Relaxed structures: amorphous Al0.7Dy0.3O1.5 on GaN

The learned potential PET-MAD made the insulator by melting and quenching. DFT then relaxed each cell, the stacks only partly.

A periodic stack with two interfaces, and hydrogen caps where the channel is cut (Al35Dy15Ga120H18N120O84), relaxed in r2SCAN:
392
Lattice="9.5674 5.5237 0 -9.5674 5.5237 0 0 0 45.9198" pbc="T T T"
Ga -1.665 2.767 0.034
Ga -6.428 5.57 0.013
Ga -0.055 5.55 0.013
Ga 3.196 5.606 0.027
Ga 1.533 8.357 0.049
Ga -0.034 0.036 0.105
Ga 4.813 2.803 0.073
N -0.007 1.904 0.626
N 3.178 1.894 0.604
N -4.823 4.627 0.596
N 1.591 4.673 0.621
N -3.18 7.375 0.619
N -0.037 7.399 0.643
N 3.15 7.432 0.61
N 6.301 7.38 0.644
N -1.62 4.593 0.677
N 7.962 4.604 0.668
N -7.996 4.662 0.698
N 4.78 4.66 0.661
Ga 3.185 1.848 2.581
Ga 0.002 1.856 2.591
Ga -7.974 4.611 2.624
Ga -4.788 4.602 2.567
Ga -1.598 4.601 2.604
Ga 1.593 4.614 2.579
Ga 4.787 4.616 2.603
Ga -3.18 7.365 2.581
Ga -0.011 7.371 2.586
Ga 3.187 7.376 2.583
Ga 6.363 7.365 2.59
Ga -1.599 10.118 2.599
N 0 0 3.237
N -4.784 2.762 3.237
N -1.595 2.762 3.237
N 1.595 2.762 3.237
N 4.784 2.762 3.237
N -6.378 5.524 3.237
N -3.189 5.524 3.237
N 0 5.524 3.237
N 3.189 5.524 3.237
N 6.378 5.524 3.237
N -1.595 8.286 3.237
N 1.595 8.286 3.237
Ga 0 0 5.194
Ga -4.784 2.762 5.194
Ga -1.595 2.762 5.194
Ga 1.595 2.762 5.194
Ga 4.784 2.762 5.194
Ga -6.378 5.524 5.194
Ga -3.189 5.524 5.194
Ga 0 5.524 5.194
Ga 3.189 5.524 5.194
Ga 6.378 5.524 5.194
Ga -1.595 8.286 5.194
Ga 1.595 8.286 5.194
N -3.189 1.841 5.835
N 0 1.841 5.835
N 3.189 1.841 5.835
N -7.973 4.603 5.835
N -4.784 4.603 5.835
N -1.595 4.603 5.835
N 1.595 4.603 5.835
N 4.784 4.603 5.835
N 7.973 4.603 5.835
N -3.189 7.365 5.835
N 0 7.365 5.835
N 3.189 7.365 5.835
Ga -3.189 1.841 7.792
Ga 0 1.841 7.792
Ga 3.189 1.841 7.792
Ga -7.973 4.603 7.792
Ga -4.784 4.603 7.792
Ga -1.595 4.603 7.792
Ga 1.595 4.603 7.792
Ga 4.784 4.603 7.792
Ga 7.973 4.603 7.792
Ga -3.189 7.365 7.792
Ga 0 7.365 7.792
Ga 3.189 7.365 7.792
N 0 0 8.432
N -4.784 2.762 8.432
N -1.595 2.762 8.432
N 1.595 2.762 8.432
N 4.784 2.762 8.432
N -6.378 5.524 8.432
N -3.189 5.524 8.432
N 0 5.524 8.432
N 3.189 5.524 8.432
N 6.378 5.524 8.432
N -1.595 8.286 8.432
N 1.595 8.286 8.432
Ga 0 0 10.389
Ga -4.784 2.762 10.389
Ga -1.595 2.762 10.389
Ga 1.595 2.762 10.389
Ga 4.784 2.762 10.389
Ga -6.378 5.524 10.389
Ga -3.189 5.524 10.389
Ga 0 5.524 10.389
Ga 3.189 5.524 10.389
Ga 6.378 5.524 10.389
Ga -1.595 8.286 10.389
Ga 1.595 8.286 10.389
N -3.189 1.841 11.029
N 0 1.841 11.029
N 3.189 1.841 11.029
N -7.973 4.603 11.029
N -4.784 4.603 11.029
N -1.595 4.603 11.029
N 1.595 4.603 11.029
N 4.784 4.603 11.029
N 7.973 4.603 11.029
N -3.189 7.365 11.029
N 0 7.365 11.029
N 3.189 7.365 11.029
H -3.189 1.841 12.049
H 0 1.841 12.049
H 3.189 1.841 12.049
H -7.973 4.603 12.049
H -1.595 4.603 12.049
H 4.784 4.603 12.049
H -3.189 7.365 12.049
H 0 7.365 12.049
H 3.189 7.365 12.049
H -3.189 1.841 16.009
H 0 1.841 16.009
H 3.189 1.841 16.009
H -7.973 4.603 16.009
H -1.595 4.603 16.009
H 4.784 4.603 16.009
H -3.189 7.365 16.009
H 0 7.365 16.009
H 3.189 7.365 16.009
N -3.189 1.841 17.029
N 0 1.841 17.029
N 3.189 1.841 17.029
N -7.973 4.603 17.029
N -4.784 4.603 17.029
N -1.595 4.603 17.029
N 1.595 4.603 17.029
N 4.784 4.603 17.029
N 7.973 4.603 17.029
N -3.189 7.365 17.029
N 0 7.365 17.029
N 3.189 7.365 17.029
Ga 0 0 17.669
Ga -4.784 2.762 17.669
Ga -1.595 2.762 17.669
Ga 1.595 2.762 17.669
Ga 4.784 2.762 17.669
Ga -6.378 5.524 17.669
Ga -3.189 5.524 17.669
Ga 0 5.524 17.669
Ga 3.189 5.524 17.669
Ga 6.378 5.524 17.669
Ga -1.595 8.286 17.669
Ga 1.595 8.286 17.669
N 0 0 19.626
N -4.784 2.762 19.626
N -1.595 2.762 19.626
N 1.595 2.762 19.626
N 4.784 2.762 19.626
N -6.378 5.524 19.626
N -3.189 5.524 19.626
N 0 5.524 19.626
N 3.189 5.524 19.626
N 6.378 5.524 19.626
N -1.595 8.286 19.626
N 1.595 8.286 19.626
Ga -3.189 1.841 20.266
Ga 0 1.841 20.266
Ga 3.189 1.841 20.266
Ga -7.973 4.603 20.266
Ga -4.784 4.603 20.266
Ga -1.595 4.603 20.266
Ga 1.595 4.603 20.266
Ga 4.784 4.603 20.266
Ga 7.973 4.603 20.266
Ga -3.189 7.365 20.266
Ga 0 7.365 20.266
Ga 3.189 7.365 20.266
N -3.189 1.841 22.223
N 0 1.841 22.223
N 3.189 1.841 22.223
N -7.973 4.603 22.223
N -4.784 4.603 22.223
N -1.595 4.603 22.223
N 1.595 4.603 22.223
N 4.784 4.603 22.223
N 7.973 4.603 22.223
N -3.189 7.365 22.223
N 0 7.365 22.223
N 3.189 7.365 22.223
Ga 0 0 22.863
Ga -4.784 2.762 22.863
Ga -1.595 2.762 22.863
Ga 1.595 2.762 22.863
Ga 4.784 2.762 22.863
Ga -6.378 5.524 22.863
Ga -3.189 5.524 22.863
Ga 0 5.524 22.863
Ga 3.189 5.524 22.863
Ga 6.378 5.524 22.863
Ga -1.595 8.286 22.863
Ga 1.595 8.286 22.863
N 0 0 24.82
N -4.784 2.762 24.82
N -1.595 2.762 24.82
N 1.595 2.762 24.82
N 4.784 2.762 24.82
N -6.378 5.524 24.82
N -3.189 5.524 24.82
N 0 5.524 24.82
N 3.189 5.524 24.82
N 6.378 5.524 24.82
N -1.595 8.286 24.82
N 1.595 8.286 24.82
Ga -1.594 4.601 25.449
Ga -0.001 7.368 25.449
Ga 1.586 10.126 25.438
Ga -3.18 1.839 25.512
Ga 0.006 1.838 25.483
Ga -4.769 4.594 25.488
Ga 1.604 4.589 25.471
Ga 4.791 4.591 25.505
Ga 7.968 4.613 25.47
Ga -6.378 7.362 25.459
Ga -3.191 7.355 25.456
Ga 3.198 7.365 25.463
N 0.037 1.805 27.434
N 1.635 4.541 27.43
N -1.555 4.592 27.378
N 7.964 4.611 27.416
N -6.361 7.302 27.383
N -3.167 7.308 27.386
N 3.218 7.338 27.401
N 0.007 7.362 27.393
N 1.573 10.098 27.365
N -3.132 1.819 27.479
N 4.803 4.528 27.512
N -4.723 4.562 27.462
Ga -6.368 5.444 27.984
Ga 0.039 5.503 27.981
Ga 3.205 5.492 28.047
Ga -1.595 8.286 27.995
Ga 1.621 8.277 27.969
Ga 1.64 2.692 28.116
Ga -1.523 2.774 28.083
Ga -3.119 5.482 28.072
Ga -4.774 8.15 28.077
Ga -0.004 11.019 28.057
Ga 6.395 5.497 28.161
Ga 4.816 8.255 28.162
O -1.051 3.151 29.827
O -6.648 5.248 29.777
O 0.23 5.627 29.816
O -2.016 8.437 29.769
O 1.885 2.381 29.918
O -2.641 5.614 29.949
O 3.153 5.767 29.94
O -4.768 7.436 29.86
O 4.839 8.029 29.945
O 1.565 8.28 29.855
O -0.057 10.867 29.946
O 6.208 5.515 30.051
Al 1.579 6.577 30.471
Al -3.09 7.249 30.511
Al 4.783 6.447 30.598
Al -1.253 4.707 30.733
Al -6.458 6.837 30.668
Al 1.402 9.97 30.659
Dy 0.107 1.896 31.328
Dy -1.78 9.982 31.418
O -7.707 5.87 31.781
O -2.609 7.79 32.116
O 0.28 9.123 32.052
O 3.654 2.173 32.183
O -0.717 5.606 32.154
O 1.823 6.603 32.198
O -1.799 3.481 32.271
O 4.472 6.3 32.334
O 0.997 3.507 32.452
Dy 2.931 4.204 32.8
Al 3.21 7.321 33.001
O -0.567 0.609 33.075
O -4.348 5.24 33.172
O 6.41 4.597 33.258
Dy -0.179 7.231 33.341
Al -3.007 4.093 33.401
Al -0.379 4.229 33.367
O 3.085 8.985 33.384
Al -5.395 6.626 33.463
Al -3.094 8.457 33.637
Dy -8.255 4.85 33.661
O -3.975 2.922 34.324
O -4.522 7.834 34.392
O -1.943 5.01 34.521
O 0.578 5.329 34.544
Al -5.303 4.245 34.599
O -6.409 5.785 34.617
O 3.107 6.592 34.62
O -0.511 2.913 34.702
Dy 5.581 6.187 34.725
Al -0.675 1.175 34.793
O -1.889 7.849 34.777
O 3.111 3.965 34.97
O 0.788 8.488 35.088
O 7.58 5.785 35.526
O -9.004 5.645 35.638
Al 1.894 5.079 35.703
Al -2.743 6.311 35.721
Al 2.32 7.805 35.671
Al 4.507 3.102 35.935
Al -0.741 4.231 35.972
O -4.091 5.009 35.99
O -6.19 3.577 36.143
Dy -1.003 9.484 36.203
O 5.093 4.681 36.529
O 5.483 7.234 36.732
O -3.579 7.619 36.745
Al -3.764 3.426 36.791
O 0.909 4.037 36.827
O -1.377 5.835 36.785
O -1.916 3.237 36.941
Dy -6.975 5.56 36.943
O 1.973 6.539 36.858
O 3.502 2.029 36.961
Al 5.244 5.904 37.806
Al -4.551 7.122 38.176
Dy 2.055 2.923 38.344
O -0.919 9.077 38.378
O 1.254 0.906 38.518
Al -1.478 5.943 38.493
O -3.708 3.625 38.644
Al 2.215 6.604 38.601
Al -2.039 3.082 38.683
O -5.381 5.675 38.726
O 3.939 6.432 38.83
O 0.121 6.477 39.092
O -2.951 6.645 39.13
O 4.548 3.015 39.191
O -1.109 4.404 39.291
O 6.168 5.292 39.299
O 2.056 5 39.391
O 1.844 8.3 39.374
Al 0.085 8.187 39.471
O -1.81 1.796 39.779
Al -4.346 4.735 39.859
Dy -2.719 8.727 39.913
Al 0.439 4.765 40.048
O 0.984 2.968 40.331
Dy 4.102 4.788 40.408
Dy 0.166 0.93 40.454
Al 6.621 6.325 40.714
O -5.599 4.081 40.946
O -0.756 8.169 40.994
Al 2.43 8.885 40.952
O -3.25 4.797 41.359
O 5.106 6.554 41.627
O 5.866 3.785 41.718
O 7.912 5.726 41.747
O 1.376 10.159 41.701
O 0.291 4.988 41.792
O 2.912 3.777 41.92
O 2.435 7.454 42.015
Al 1.191 3.357 42.183
O -0.127 2.192 42.41
Dy -1.642 4.305 42.835
Dy 0.154 7.289 42.815
Dy -4.892 4.767 42.922
Al 3.939 7.001 42.891
Al -1.321 1.012 43.311
Al 6.492 3.83 43.333
Al 3.43 3.897 43.548
Al -8.197 4.771 43.467
O -1.736 8.343 43.949
O 4.51 8.318 43.946
O 3.49 5.632 44.028
O -1.891 2.521 44.144
O 1.875 3.199 44.062
O 4.924 3.166 44.146
O -3.196 5.267 44.108
O 6.764 5.445 44.093
O -6.678 5.479 44.066
O -0.355 5.64 44.147
O 0.009 0.126 44.158
O 1.24 8.666 44.167
Ga -4.821 2.792 45.831
Ga -1.599 8.307 45.817
Ga 1.573 2.835 45.864
Ga -3.181 5.527 45.909
Ga 6.393 5.553 45.911

A periodic stack with two interfaces, and hydrogen caps where the channel is cut (Al35Dy15Ga120H18N120O84), relaxed in r2SCAN:
392
Lattice="9.5674 5.5237 0 -9.5674 5.5237 0 0 0 46.3379" pbc="T T T"
Ga 3.224 5.506 0.018
Ga 4.788 8.244 0.011
Ga 1.614 8.284 0.001
Ga -6.366 5.513 0.075
Ga -3.127 5.544 0.053
Ga 0.023 5.507 0.071
Ga 6.459 5.524 0.102
Ga -1.572 8.273 0.091
Ga -0.007 11.039 0.056
N -0.023 1.857 0.531
N 3.188 1.841 0.644
N -3.151 1.858 0.638
N -1.55 4.55 0.606
N -4.751 4.593 0.626
N 1.622 4.579 0.647
N 4.823 4.583 0.614
N 3.173 7.35 0.642
N -3.181 7.393 0.658
N 0.026 7.357 0.653
N -1.549 10.088 0.723
N 1.593 10.103 0.675
Ga -0.013 1.858 2.53
Ga 3.188 1.849 2.584
Ga -3.173 1.856 2.571
Ga -4.778 4.6 2.585
Ga -1.587 4.58 2.562
Ga 1.601 4.596 2.59
Ga 4.789 4.595 2.575
Ga -3.195 7.373 2.599
Ga 0.006 7.366 2.609
Ga 3.186 7.364 2.593
Ga -1.588 10.122 2.638
Ga 1.591 10.122 2.609
N 0 0 3.237
N -4.784 2.762 3.237
N -1.595 2.762 3.237
N 1.595 2.762 3.237
N 4.784 2.762 3.237
N -6.378 5.524 3.237
N -3.189 5.524 3.237
N 0 5.524 3.237
N 3.189 5.524 3.237
N 6.378 5.524 3.237
N -1.595 8.286 3.237
N 1.595 8.286 3.237
Ga 0 0 5.194
Ga -4.784 2.762 5.194
Ga -1.595 2.762 5.194
Ga 1.595 2.762 5.194
Ga 4.784 2.762 5.194
Ga -6.378 5.524 5.194
Ga -3.189 5.524 5.194
Ga 0 5.524 5.194
Ga 3.189 5.524 5.194
Ga 6.378 5.524 5.194
Ga -1.595 8.286 5.194
Ga 1.595 8.286 5.194
N -3.189 1.841 5.835
N 0 1.841 5.835
N 3.189 1.841 5.835
N -7.973 4.603 5.835
N -4.784 4.603 5.835
N -1.595 4.603 5.835
N 1.595 4.603 5.835
N 4.784 4.603 5.835
N 7.973 4.603 5.835
N -3.189 7.365 5.835
N 0 7.365 5.835
N 3.189 7.365 5.835
Ga -3.189 1.841 7.792
Ga 0 1.841 7.792
Ga 3.189 1.841 7.792
Ga -7.973 4.603 7.792
Ga -4.784 4.603 7.792
Ga -1.595 4.603 7.792
Ga 1.595 4.603 7.792
Ga 4.784 4.603 7.792
Ga 7.973 4.603 7.792
Ga -3.189 7.365 7.792
Ga 0 7.365 7.792
Ga 3.189 7.365 7.792
N 0 0 8.432
N -4.784 2.762 8.432
N -1.595 2.762 8.432
N 1.595 2.762 8.432
N 4.784 2.762 8.432
N -6.378 5.524 8.432
N -3.189 5.524 8.432
N 0 5.524 8.432
N 3.189 5.524 8.432
N 6.378 5.524 8.432
N -1.595 8.286 8.432
N 1.595 8.286 8.432
Ga 0 0 10.389
Ga -4.784 2.762 10.389
Ga -1.595 2.762 10.389
Ga 1.595 2.762 10.389
Ga 4.784 2.762 10.389
Ga -6.378 5.524 10.389
Ga -3.189 5.524 10.389
Ga 0 5.524 10.389
Ga 3.189 5.524 10.389
Ga 6.378 5.524 10.389
Ga -1.595 8.286 10.389
Ga 1.595 8.286 10.389
N -3.189 1.841 11.029
N 0 1.841 11.029
N 3.189 1.841 11.029
N -7.973 4.603 11.029
N -4.784 4.603 11.029
N -1.595 4.603 11.029
N 1.595 4.603 11.029
N 4.784 4.603 11.029
N 7.973 4.603 11.029
N -3.189 7.365 11.029
N 0 7.365 11.029
N 3.189 7.365 11.029
H -3.189 1.841 12.049
H 0 1.841 12.049
H 3.189 1.841 12.049
H -7.973 4.603 12.049
H -1.595 4.603 12.049
H 4.784 4.603 12.049
H -3.189 7.365 12.049
H 0 7.365 12.049
H 3.189 7.365 12.049
H -3.189 1.841 16.009
H 0 1.841 16.009
H 3.189 1.841 16.009
H -7.973 4.603 16.009
H -1.595 4.603 16.009
H 4.784 4.603 16.009
H -3.189 7.365 16.009
H 0 7.365 16.009
H 3.189 7.365 16.009
N -3.189 1.841 17.029
N 0 1.841 17.029
N 3.189 1.841 17.029
N -7.973 4.603 17.029
N -4.784 4.603 17.029
N -1.595 4.603 17.029
N 1.595 4.603 17.029
N 4.784 4.603 17.029
N 7.973 4.603 17.029
N -3.189 7.365 17.029
N 0 7.365 17.029
N 3.189 7.365 17.029
Ga 0 0 17.669
Ga -4.784 2.762 17.669
Ga -1.595 2.762 17.669
Ga 1.595 2.762 17.669
Ga 4.784 2.762 17.669
Ga -6.378 5.524 17.669
Ga -3.189 5.524 17.669
Ga 0 5.524 17.669
Ga 3.189 5.524 17.669
Ga 6.378 5.524 17.669
Ga -1.595 8.286 17.669
Ga 1.595 8.286 17.669
N 0 0 19.626
N -4.784 2.762 19.626
N -1.595 2.762 19.626
N 1.595 2.762 19.626
N 4.784 2.762 19.626
N -6.378 5.524 19.626
N -3.189 5.524 19.626
N 0 5.524 19.626
N 3.189 5.524 19.626
N 6.378 5.524 19.626
N -1.595 8.286 19.626
N 1.595 8.286 19.626
Ga -3.189 1.841 20.266
Ga 0 1.841 20.266
Ga 3.189 1.841 20.266
Ga -7.973 4.603 20.266
Ga -4.784 4.603 20.266
Ga -1.595 4.603 20.266
Ga 1.595 4.603 20.266
Ga 4.784 4.603 20.266
Ga 7.973 4.603 20.266
Ga -3.189 7.365 20.266
Ga 0 7.365 20.266
Ga 3.189 7.365 20.266
N -3.189 1.841 22.223
N 0 1.841 22.223
N 3.189 1.841 22.223
N -7.973 4.603 22.223
N -4.784 4.603 22.223
N -1.595 4.603 22.223
N 1.595 4.603 22.223
N 4.784 4.603 22.223
N 7.973 4.603 22.223
N -3.189 7.365 22.223
N 0 7.365 22.223
N 3.189 7.365 22.223
Ga 0 0 22.863
Ga -4.784 2.762 22.863
Ga -1.595 2.762 22.863
Ga 1.595 2.762 22.863
Ga 4.784 2.762 22.863
Ga -6.378 5.524 22.863
Ga -3.189 5.524 22.863
Ga 0 5.524 22.863
Ga 3.189 5.524 22.863
Ga 6.378 5.524 22.863
Ga -1.595 8.286 22.863
Ga 1.595 8.286 22.863
N 0 0 24.82
N -4.784 2.762 24.82
N -1.595 2.762 24.82
N 1.595 2.762 24.82
N 4.784 2.762 24.82
N -6.378 5.524 24.82
N -3.189 5.524 24.82
N 0 5.524 24.82
N 3.189 5.524 24.82
N 6.378 5.524 24.82
N -1.595 8.286 24.82
N 1.595 8.286 24.82
Ga -7.977 4.606 25.447
Ga -4.787 4.603 25.448
Ga -3.199 7.37 25.423
Ga 3.182 7.358 25.447
Ga -3.183 1.838 25.469
Ga -0.002 1.845 25.46
Ga 3.192 1.846 25.482
Ga -1.593 4.602 25.481
Ga 1.595 4.608 25.462
Ga 4.785 4.612 25.491
Ga 7.967 4.608 25.511
Ga -0.001 7.369 25.467
N -3.25 7.38 27.322
N -3.187 1.857 27.41
N -0.011 1.862 27.404
N -7.991 4.621 27.383
N -4.807 4.592 27.394
N 1.579 4.621 27.411
N 4.765 4.646 27.445
N 3.158 7.348 27.4
N -0.004 7.395 27.415
N 3.173 1.856 27.467
N -1.603 4.619 27.459
N 7.96 4.618 27.517
Ga 4.763 8.249 27.95
Ga 1.575 2.787 28.027
Ga -6.407 5.525 28.036
Ga -3.209 5.57 27.977
Ga -1.663 8.249 28.024
Ga 1.595 8.317 28.022
Ga 0.015 0.031 28.052
Ga -1.611 2.764 28.093
Ga 4.784 2.803 28.078
Ga 3.162 5.525 28.066
Ga -0.017 5.563 28.075
Ga 6.353 5.568 28.208
O -1.871 7.664 29.733
O -3.581 5.607 29.8
O 4.577 8.29 29.839
O 0.486 0.312 29.881
O -1.466 2.526 29.92
O 4.995 2.908 29.88
O 1.367 3.009 29.909
O -6.4 5.197 29.881
O 0.209 5.618 29.9
O 1.749 8.44 29.89
O 2.916 5.62 30.006
O 6.196 5.807 29.979
Al -4.833 4.495 30.359
Al 0.068 1.925 30.581
Al 1.462 4.648 30.621
Al -3.425 7.299 30.661
Al -8.004 4.672 30.791
Al 3.206 7.319 30.783
Dy -0.184 7.508 31.118
Dy -3.063 2.004 31.549
Dy 5.218 4.535 31.521
O 0.295 9.488 31.933
O -4.516 4.081 32.019
O -4.548 6.73 32.021
O 4.389 6.651 32.01
O -2.761 8.373 32.028
O 2.146 7.581 32.207
O -0.107 2.008 32.278
O 1.191 4.506 32.342
O -7.114 5 32.366
Al -5.451 5.418 32.721
O 6.831 5.543 32.666
O -0.523 6.807 33.034
Al 1.781 9.058 33.241
Al 0.691 3.055 33.405
Al -3.911 7.747 33.392
O 4.597 3.606 33.486
Al 3.467 6.943 33.6
Dy -1.316 9.412 33.642
O -2.999 2.44 33.704
Al 0.542 5.65 33.695
Al 6.398 6.297 34.223
O 3.293 8.598 34.275
O 1.992 2.579 34.421
O -5.17 5.752 34.381
O 2.091 6.077 34.406
O -0.161 4.201 34.514
O -2.665 7.816 34.627
O 0.67 9.094 34.58
O 4.702 6.176 34.691
Dy -4.112 3.843 34.879
O 7.693 5.593 35.164
Dy 3.467 4.274 35.31
Dy -6.969 6.425 35.612
O -2.564 5.158 35.861
Al -2.114 6.876 35.998
Al -0.898 4.46 36.14
O -0.396 6.381 36.156
Dy 1.44 7.704 36.222
O -5.546 7.78 36.307
O -1.834 2.661 36.501
Al -1.244 0.908 36.584
O 0.503 0.796 36.734
O -4.527 3.322 36.954
O 2.207 5.607 37.047
O -7.017 4.662 37.121
O 4.625 4.533 37.304
O -2.658 8.018 37.327
O 0.097 9.028 37.44
Al -4.474 8.356 37.549
O 0.047 4.074 37.733
Al -3.029 3.174 37.781
Al -8.61 5.025 37.866
O 7.69 5.357 37.937
Al -5.886 3.686 37.999
Al 3.726 5.856 38.127
O 2.902 7.645 38.242
Al -1.504 9.124 38.157
Al 1.192 5.216 38.445
O -2.4 4.605 38.672
O -2.172 2.194 39.038
O -4.753 7.436 39.035
Al -1.002 3.532 39.062
O 5.056 6.62 39.075
O 2.656 4.965 39.438
Al 6.715 6.019 39.353
O -5.204 4.17 39.532
O -8.612 5.393 39.533
O 6.149 4.296 39.824
O 0.202 6.011 39.791
O -1.019 8.73 39.848
Dy -3.693 5.619 40.197
Al -4.416 8.493 40.377
Dy 3.839 7.782 40.548
O -0.201 3.441 40.579
Al 0.136 7.611 40.581
O 7.65 5.942 40.919
O 1.634 8.469 40.88
Al 0.963 10.144 41.049
O -3.065 7.599 41.08
Al -2.055 9.639 41.107
Al 2.82 4.636 41.159
O 3.732 3.151 41.438
Al -0.298 5.081 41.404
O -2.062 4.699 41.768
O 3.701 5.978 41.772
Dy -1.664 2.343 41.913
O -3.882 2.402 41.955
O 1.35 4.685 42.196
O -0.335 6.834 42.158
O -0.46 9.657 42.204
O -7.756 5.453 42.332
O -4.682 5.86 42.334
O 6.618 4.123 42.676
Dy -6.401 7.094 43.058
Dy -3.145 7.376 43.224
Dy -3.768 4.118 43.425
Dy 5.091 6.154 43.39
Al -1.517 10.029 43.741
Al 0.099 7.365 43.789
Al 1.704 4.682 43.93
Al 1.496 10.182 43.87
O -1.836 2.837 44.166
O 1.711 2.984 44.422
O -4.857 7.973 44.444
O 1.407 8.441 44.381
O 3.222 5.39 44.502
O 4.751 8.053 44.544
O -1.34 8.275 44.491
O -0.036 10.782 44.546
O -6.665 5.425 44.615
O -2.879 5.684 44.611
O 0.416 5.778 44.569
O 6.852 5.505 44.665
Ga -1.627 2.745 46.021
Ga 1.611 2.742 46.274
Ga -4.794 8.258 46.255
